Relaxed structures from a DFT study of interstitial O at the perfect screw dislocation in Si (Fd-3m)

They can include metastable forms and reference structures, such as a clean host or a free molecule. Learned potentials proposed many of the starting structures, and made any amorphous part.

The defect in the dipole's cell (OSi576), relaxed in r2SCAN:
577
Lattice="20.3435 -18.8596 1.9249 19.8426 18.8596 -1.9245 0 0 15.3992" pbc="T T T"
Si 28.89 9.815 -0.946
Si 13.283 8.968 -0.69
Si 26.655 9.076 -0.726
Si 13.279 6.612 -0.626
Si 15.503 9.774 -0.554
Si 24.412 13.011 -0.572
Si 17.762 5.876 -0.46
Si 24.436 5.928 -0.525
Si 19.973 9.039 -0.492
Si 22.194 9.845 -0.532
Si 15.503 12.133 -0.527
Si 22.189 12.204 -0.484
Si 19.98 6.683 -0.447
Si 17.723 12.932 -0.45
Si 17.79 3.522 -0.318
Si 17.704 15.286 -0.324
Si 19.915 16.104 -0.298
Si 19.854 18.455 -0.052
Si 13.57 -0.453 0.05
Si 15.734 0.363 -0.028
Si 39.104 0.387 -0.021
Si 5.6 0.442 0.079
Si 28.806 0.524 0.293
Si 24.648 -3.504 0.397
Si 13.504 -2.812 0.36
Si 5.487 2.786 0.357
Si 34.524 3.458 0.387
Si 26.87 -2.695 0.541
Si 32.318 2.61 0.523
Si 11.319 -3.702 0.645
Si 7.718 3.51 0.607
Si 11.307 -6.021 0.721
Si 7.711 5.885 0.703
Si 29.145 -6.668 0.838
Si 30.014 6.666 0.863
Si 30.021 9.026 0.931
Si 9.055 -6.685 1.048
Si 9.925 6.654 1.05
Si 9.925 9.019 0.97
Si 31.356 -5.887 1.186
Si 27.761 6.002 1.181
Si 12.16 9.766 1.19
Si 25.545 9.85 1.246
Si 31.347 -3.504 1.28
Si 27.748 3.683 1.259
Si 14.409 5.845 1.346
Si 25.545 12.215 1.303
Si 6.764 -2.662 1.38
Si 12.204 2.678 1.35
Si 16.631 6.645 1.439
Si 23.323 6.708 1.41
Si 16.625 9.002 1.386
Si 23.318 9.065 1.376
Si 18.846 9.806 1.431
Si 14.376 12.923 1.385
Si 4.546 -3.486 1.5
Si 33.604 -2.844 1.462
Si 33.616 -0.506 1.494
Si 25.562 2.793 1.535
Si 14.424 3.487 1.493
Si 21.104 5.903 1.484
Si 18.839 12.161 1.471
Si 21.057 12.968 1.463
Si 10.287 -0.549 1.603
Si 18.914 2.734 1.639
Si 21.125 3.547 1.619
Si 21.03 15.322 1.6
Si 35.783 0.344 1.837
Si 25.49 0.434 1.836
Si 23.328 -0.385 1.914
Si 2.2 0.416 1.904
Si 12.405 0.354 1.883
Si 18.987 0.384 1.905
Si 16.781 -0.433 1.955
Si 6.679 -0.337 2.027
Si 19.156 -16.124 2.18
Si 21.367 -15.306 2.202
Si 21.277 -3.542 2.208
Si 16.832 -2.786 2.186
Si 21.348 -12.951 2.333
Si 19.087 -6.703 2.339
Si 21.306 -5.896 2.349
Si 14.62 -3.591 2.291
Si 23.487 -2.726 2.254
Si 35.639 2.683 2.265
Si 4.361 3.575 2.284
Si 16.878 -12.226 2.375
Si 23.566 -12.147 2.408
Si 16.873 -9.867 2.425
Si 23.566 -9.789 2.44
Si 19.095 -9.06 2.382
Si 14.631 -5.946 2.421
Si 14.655 -13.036 2.468
Si 25.792 -6.625 2.514
Si 10.155 -2.773 2.512
Si 12.413 -9.093 2.627
Si 25.786 -8.981 2.578
Si 12.417 -6.744 2.632
Si 28.048 -3.49 2.586
Si 31.154 3.456 2.591
Si 28.031 -5.859 2.702
O 32.779 0.282 2.661
Si 8.814 2.869 2.654
Si 31.151 5.828 2.708
Si 28.777 0.564 2.836
Si 8.713 0.563 2.93
Si 28.892 9.83 2.907
Si 7.935 -5.866 3.038
Si 11.059 5.85 3.043
Si 32.505 -6.74 3.106
Si 28.897 2.868 3.103
Si 26.662 9.073 3.15
Si 7.947 -3.497 3.155
Si 30.251 -2.749 3.25
Si 11.061 3.484 3.183
Si 13.283 6.636 3.229
Si 26.662 6.715 3.167
Si 13.277 8.998 3.163
Si 24.438 5.931 3.333
Si 15.503 9.782 3.293
Si 22.192 9.837 3.314
Si 15.496 12.139 3.319
Si 24.41 12.999 3.265
Si 34.709 -3.576 3.424
Si 17.756 5.867 3.386
Si 19.976 6.676 3.398
Si 19.971 9.032 3.354
Si 22.188 12.195 3.361
Si 17.717 12.939 3.402
Si 36.926 -2.789 3.54
Si 3.396 -2.718 3.481
Si 15.564 2.697 3.474
Si 17.78 3.511 3.526
Si 24.453 3.577 3.46
Si 17.695 15.295 3.531
Si 22.243 2.766 3.565
Si 19.906 16.107 3.558
Si 26.742 -0.342 3.712
Si 3.245 -0.378 3.818
Si 36.873 -0.438 3.765
Si 15.605 0.355 3.829
Si 22.29 0.415 3.831
Si 39.08 0.382 3.83
Si 19.836 18.457 3.822
Si 13.381 -0.46 3.931
Si 20.101 -0.404 3.858
Si 5.409 0.438 3.897
Si 22.494 -16.094 4.1
Si 18.015 -15.353 4.143
Si 17.951 -3.571 4.126
Si 20.162 -2.756 4.104
Si 24.634 -3.489 4.242
Si 13.491 -2.804 4.209
Si 32.298 0.485 4.202
Si 5.473 2.796 4.209
Si 18.003 -12.994 4.279
Si 24.687 -12.931 4.335
Si 20.224 -12.184 4.268
Si 20.219 -9.826 4.309
Si 15.754 -6.73 4.333
Si 22.437 -6.66 4.299
Si 17.972 -5.927 4.257
Si 30.248 -0.556 4.275
Si 34.491 3.479 4.27
Si 13.535 -12.25 4.439
Si 15.755 -9.088 4.366
Si 22.442 -9.02 4.35
Si 24.659 -5.851 4.394
Si 26.853 -2.667 4.36
Si 26.91 -12.149 4.506
Si 13.536 -9.894 4.505
Si 26.911 -9.794 4.519
Si 11.259 -3.527 4.458
Si 32.219 2.802 4.543
Si 7.658 3.686 4.494
Si 11.266 -5.901 4.556
Si 7.67 6.004 4.569
Si 29.147 -6.683 4.693
Si 30.018 6.652 4.701
Si 29.14 -9.042 4.766
Si 9.93 9.025 4.822
Si 30.017 9.016 4.77
Si 9.05 -6.666 4.905
Si 9.922 6.667 4.895
Si 31.399 -6.018 5.02
Si 27.802 5.886 5.047
Si 31.41 -3.697 5.102
Si 27.804 3.511 5.148
Si 12.159 9.775 5.067
Si 25.531 9.873 5.092
Si 6.775 -2.696 5.198
Si 12.214 2.649 5.227
Si 14.409 5.832 5.192
Si 16.627 8.998 5.232
Si 23.313 9.066 5.225
Si 25.532 12.226 5.155
Si 14.384 12.912 5.244
Si 4.553 -3.503 5.335
Si 14.434 3.469 5.346
Si 21.096 5.905 5.332
Si 16.632 6.639 5.287
Si 23.314 6.709 5.26
Si 18.85 9.803 5.278
Si 18.845 12.161 5.315
Si 21.065 12.97 5.309
Si 33.595 -2.807 5.363
Si 25.574 2.787 5.389
Si 21.043 15.327 5.443
Si 8.694 0.532 5.45
Si 18.906 2.735 5.484
Si 21.117 3.551 5.464
Si 6.575 -0.371 5.729
Si 18.968 0.383 5.73
Si 25.68 0.443 5.664
Si 33.67 -0.461 5.769
Si 16.778 -0.435 5.758
Si 23.458 -0.374 5.763
Si 2.2 0.415 5.801
Si 35.826 0.371 5.755
Si 12.303 0.323 5.877
Si 19.161 -16.128 6.024
Si 21.374 -15.316 6.046
Si 16.825 -2.786 6.026
Si 14.615 -3.596 6.135
Si 21.288 -3.531 6.063
Si 23.504 -2.717 6.114
Si 35.67 2.707 6.114
Si 4.357 3.574 6.139
Si 21.352 -12.96 6.181
Si 16.879 -12.215 6.228
Si 19.098 -9.052 6.234
Si 19.092 -6.696 6.192
Si 21.312 -5.888 6.201
Si 14.657 -13.02 6.329
Si 23.571 -12.156 6.257
Si 16.876 -9.857 6.278
Si 23.564 -9.8 6.289
Si 14.631 -5.95 6.261
Si 12.406 -9.091 6.448
Si 25.791 -9.017 6.421
Si 12.408 -6.733 6.434
Si 25.784 -6.655 6.358
Si 28.002 -3.504 6.407
Si 8.823 2.755 6.36
Si 28.008 -5.87 6.545
Si 10.166 -2.883 6.504
Si 31.083 3.574 6.531
Si 31.12 5.918 6.605
Si 30.313 -0.595 6.748
Si 10.269 -0.577 6.781
Si 28.889 9.817 6.751
Si 7.918 -5.861 6.896
Si 11.042 5.845 6.885
Si 32.505 -6.731 7.003
Si 7.918 -3.496 7.032
Si 30.251 -2.905 6.953
Si 11.03 3.478 7.005
Si 26.649 6.729 6.969
Si 13.285 8.963 7.008
Si 26.655 9.077 6.973
Si 28.893 2.772 7.11
Si 13.28 6.608 7.073
Si 15.506 9.767 7.142
Si 24.414 13.009 7.125
Si 17.764 5.874 7.237
Si 24.436 5.928 7.174
Si 19.975 9.037 7.205
Si 22.196 9.844 7.165
Si 15.508 12.124 7.167
Si 22.191 12.202 7.213
Si 17.725 12.931 7.248
Si 34.712 -3.594 7.283
Si 3.418 -2.72 7.321
Si 15.581 2.706 7.333
Si 24.446 3.573 7.307
Si 19.982 6.681 7.25
Si 36.921 -2.782 7.4
Si 22.235 2.767 7.406
Si 17.792 3.52 7.379
Si 17.707 15.287 7.373
Si 19.918 16.103 7.4
Si 32.371 0.327 7.595
Si 22.283 0.414 7.637
Si 19.864 18.455 7.642
Si 13.572 -0.453 7.748
Si 3.379 -0.376 7.673
Si 20.078 -0.403 7.686
Si 26.65 -0.369 7.714
Si 36.879 -0.431 7.662
Si 15.736 0.364 7.671
Si 39.068 0.386 7.701
Si 5.602 0.442 7.777
Si 22.488 -16.092 7.959
Si 18.039 -15.339 7.984
Si 17.943 -3.564 7.973
Si 20.154 -2.754 7.95
Si 28.755 0.549 8.037
Si 18.012 -12.986 8.125
Si 20.23 -12.18 8.113
Si 22.436 -6.664 8.149
Si 17.966 -5.92 8.106
Si 24.641 -3.505 8.097
Si 13.505 -2.812 8.059
Si 5.487 2.786 8.056
Si 34.52 3.474 8.098
Si 24.689 -12.93 8.194
Si 20.222 -9.825 8.156
Si 15.753 -9.079 8.218
Si 22.443 -9.02 8.198
Si 15.747 -6.722 8.185
Si 24.659 -5.863 8.242
Si 26.861 -2.694 8.239
Si 32.298 2.659 8.242
Si 13.525 -12.221 8.297
Si 11.32 -3.702 8.344
Si 7.719 3.509 8.306
Si 26.904 -12.13 8.404
Si 13.526 -9.859 8.354
Si 26.907 -9.78 8.396
Si 11.307 -6.021 8.42
Si 7.71 5.883 8.402
Si 29.143 -6.673 8.538
Si 29.143 -9.037 8.617
Si 30 6.708 8.584
Si 30.015 9.057 8.642
Si 9.055 -6.684 8.745
Si 9.925 6.651 8.749
Si 9.925 9.015 8.67
Si 31.362 -5.916 8.885
Si 27.754 6.016 8.887
Si 12.163 9.754 8.89
Si 25.545 9.851 8.945
Si 31.358 -3.546 8.984
Si 12.204 2.678 9.05
Si 27.735 3.697 8.972
Si 14.409 5.845 9.046
Si 25.545 12.215 9.003
Si 6.767 -2.664 9.076
Si 16.633 6.641 9.136
Si 23.322 6.708 9.11
Si 16.629 8.995 9.082
Si 23.318 9.065 9.075
Si 18.848 9.803 9.128
Si 14.386 12.901 9.078
Si 4.549 -3.487 9.196
Si 33.586 -2.807 9.211
Si 25.555 2.797 9.242
Si 14.425 3.487 9.192
Si 21.103 5.903 9.184
Si 18.843 12.157 9.166
Si 21.061 12.965 9.16
Si 10.289 -0.55 9.302
Si 18.915 2.736 9.34
Si 21.126 3.547 9.319
Si 21.036 15.319 9.296
Si 33.472 -0.461 9.498
Si 25.488 0.436 9.549
Si 23.326 -0.382 9.622
Si 2.207 0.417 9.598
Si 12.407 0.354 9.582
Si 18.988 0.385 9.606
Si 35.7 0.358 9.59
Si 16.782 -0.431 9.655
Si 6.684 -0.338 9.722
Si 19.158 -16.122 9.878
Si 21.369 -15.306 9.9
Si 21.277 -3.541 9.909
Si 16.833 -2.784 9.886
Si 21.347 -12.951 10.032
Si 19.088 -6.701 10.039
Si 21.306 -5.895 10.049
Si 14.621 -3.588 9.991
Si 23.486 -2.724 9.957
Si 35.656 2.701 9.966
Si 4.363 3.576 9.982
Si 16.881 -12.221 10.075
Si 23.566 -12.148 10.107
Si 16.875 -9.862 10.125
Si 23.565 -9.79 10.14
Si 19.096 -9.058 10.082
Si 14.633 -5.942 10.121
Si 14.656 -13.022 10.171
Si 25.789 -6.629 10.213
Si 10.156 -2.773 10.211
Si 12.413 -9.085 10.329
Si 25.785 -8.984 10.277
Si 12.418 -6.738 10.333
Si 28.037 -3.496 10.281
Si 31.148 3.491 10.282
Si 28.026 -5.864 10.401
Si 8.814 2.869 10.354
Si 31.148 5.857 10.413
Si 28.784 0.573 10.529
Si 8.716 0.563 10.629
Si 28.887 9.844 10.618
Si 7.935 -5.865 10.738
Si 11.059 5.849 10.743
Si 32.512 -6.758 10.806
Si 28.9 2.877 10.807
Si 7.948 -3.497 10.854
Si 30.247 -2.778 10.916
Si 11.062 3.483 10.882
Si 13.283 6.634 10.931
Si 26.656 6.723 10.872
Si 13.278 8.996 10.867
Si 26.659 9.08 10.854
Si 24.434 5.934 11.036
Si 15.508 9.77 10.99
Si 22.192 9.838 11.014
Si 15.506 12.121 11.011
Si 24.41 13 10.966
Si 34.724 -3.605 11.119
Si 17.756 5.869 11.087
Si 19.976 6.677 11.098
Si 19.971 9.033 11.054
Si 22.188 12.195 11.062
Si 17.723 12.933 11.097
Si 36.933 -2.789 11.236
Si 3.401 -2.719 11.177
Si 15.563 2.698 11.175
Si 17.779 3.512 11.226
Si 24.45 3.579 11.165
Si 17.706 15.288 11.222
Si 22.241 2.768 11.268
Si 19.916 16.105 11.253
Si 26.756 -0.34 11.422
Si 3.255 -0.378 11.51
Si 36.895 -0.434 11.452
Si 15.605 0.356 11.529
Si 22.288 0.417 11.537
Si 32.489 0.364 11.504
Si 39.099 0.384 11.518
Si 19.861 18.456 11.506
Si 13.38 -0.459 11.631
Si 20.099 -0.403 11.561
Si 5.417 0.438 11.592
Si 22.497 -16.093 11.797
Si 18.031 -15.347 11.838
Si 17.952 -3.57 11.827
Si 20.162 -2.755 11.805
Si 30.378 -0.555 11.812
Si 24.635 -3.488 11.942
Si 13.491 -2.803 11.909
Si 5.474 2.796 11.908
Si 18.006 -12.99 11.978
Si 24.688 -12.931 12.034
Si 20.227 -12.181 11.967
Si 20.22 -9.823 12.009
Si 15.755 -6.727 12.034
Si 22.438 -6.659 11.999
Si 17.973 -5.925 11.958
Si 34.518 3.484 11.954
Si 13.537 -12.24 12.142
Si 15.757 -9.084 12.067
Si 22.443 -9.018 12.05
Si 24.66 -5.85 12.094
Si 26.855 -2.667 12.061
Si 32.296 2.679 12.107
Si 26.911 -12.15 12.206
Si 13.538 -9.887 12.206
Si 26.911 -9.795 12.218
Si 11.259 -3.524 12.159
Si 7.659 3.686 12.193
Si 11.266 -5.898 12.258
Si 7.67 6.005 12.268
Si 29.147 -6.685 12.391
Si 30.017 6.654 12.405
Si 29.14 -9.044 12.464
Si 9.93 9.027 12.521
Si 30.018 9.018 12.475
Si 9.048 -6.657 12.611
Si 9.923 6.668 12.594
Si 31.401 -6.025 12.713
Si 27.801 5.889 12.748
Si 31.414 -3.706 12.783
Si 12.157 9.781 12.768
Si 25.528 9.876 12.796
Si 6.775 -2.696 12.898
Si 12.214 2.649 12.928
Si 27.81 3.514 12.851
Si 14.409 5.832 12.894
Si 16.627 8.999 12.936
Si 23.311 9.068 12.927
Si 25.53 12.229 12.858
Si 14.392 12.892 12.928
Si 4.553 -3.503 13.036
Si 33.607 -2.826 13.039
Si 14.433 3.47 13.047
Si 21.094 5.907 13.034
Si 16.631 6.64 12.99
Si 23.311 6.712 12.962
Si 18.849 9.804 12.979
Si 18.844 12.161 13.016
Si 21.064 12.971 13.01
Si 25.578 2.788 13.09
Si 21.043 15.327 13.144
Si 8.693 0.532 13.151
Si 18.904 2.736 13.185
Si 21.114 3.552 13.166
Si 33.7 -0.465 13.271
Si 6.574 -0.371 13.43
Si 18.964 0.384 13.431
Si 25.687 0.443 13.37
Si 35.855 0.361 13.43
Si 16.776 -0.435 13.458
Si 23.462 -0.373 13.465
Si 2.216 0.416 13.492
Si 12.302 0.324 13.577
Si 19.17 -16.127 13.721
Si 21.38 -15.314 13.745
Si 16.824 -2.786 13.726
Si 14.614 -3.595 13.835
Si 21.29 -3.531 13.764
Si 23.506 -2.716 13.815
Si 35.681 2.696 13.803
Si 4.359 3.575 13.839
Si 21.354 -12.958 13.88
Si 16.882 -12.214 13.928
Si 19.099 -9.052 13.934
Si 19.093 -6.695 13.892
Si 21.313 -5.887 13.901
Si 14.66 -13.018 14.029
Si 23.573 -12.154 13.957
Si 16.877 -9.857 13.977
Si 23.566 -9.798 13.989
Si 14.631 -5.95 13.962
Si 12.406 -9.089 14.15
Si 25.793 -9.015 14.12
Si 12.408 -6.732 14.135
Si 25.786 -6.653 14.057
Si 28.009 -3.501 14.104
Si 8.822 2.755 14.06
Si 28.011 -5.867 14.243
Si 10.165 -2.882 14.205
Si 31.128 3.478 14.164
Si 30.363 -0.585 14.319
Si 31.134 5.849 14.27
Si 10.268 -0.577 14.481
Si 7.916 -5.857 14.601
Si 30.259 -2.885 14.622
Si 11.042 5.847 14.585
Si 32.501 -6.722 14.705
Si 7.916 -3.493 14.736
Si 11.03 3.479 14.705
Si 26.65 6.728 14.67
Si 28.918 2.754 14.795
Si 34.73 -3.623 14.952
Si 3.417 -2.72 15.022
Si 15.58 2.705 15.034
Si 24.446 3.573 15.005
Si 36.934 -2.797 15.089
Si 32.429 0.319 15.082
Si 22.235 2.766 15.105
Si 36.935 -0.445 15.322
Si 22.28 0.413 15.334
Si 3.376 -0.376 15.375
Si 20.076 -0.405 15.384
Si 26.678 -0.369 15.411
Si 20.153 -2.755 15.65
Si 22.49 -16.091 15.66
Si 18.045 -15.341 15.681
Si 17.942 -3.566 15.673
Si 18.014 -12.987 15.825
Si 20.231 -12.18 15.813
Si 22.439 -6.663 15.849
Si 17.965 -5.923 15.806
Si 24.691 -12.929 15.894
Si 20.223 -9.825 15.856
Si 15.751 -9.084 15.917
Si 22.444 -9.02 15.898
Si 15.746 -6.727 15.885
Si 24.662 -5.862 15.941
Si 13.523 -12.233 15.995
Si 26.905 -12.128 16.104
Si 13.523 -9.868 16.053
Si 26.909 -9.777 16.096
Si 29.145 -9.032 16.316
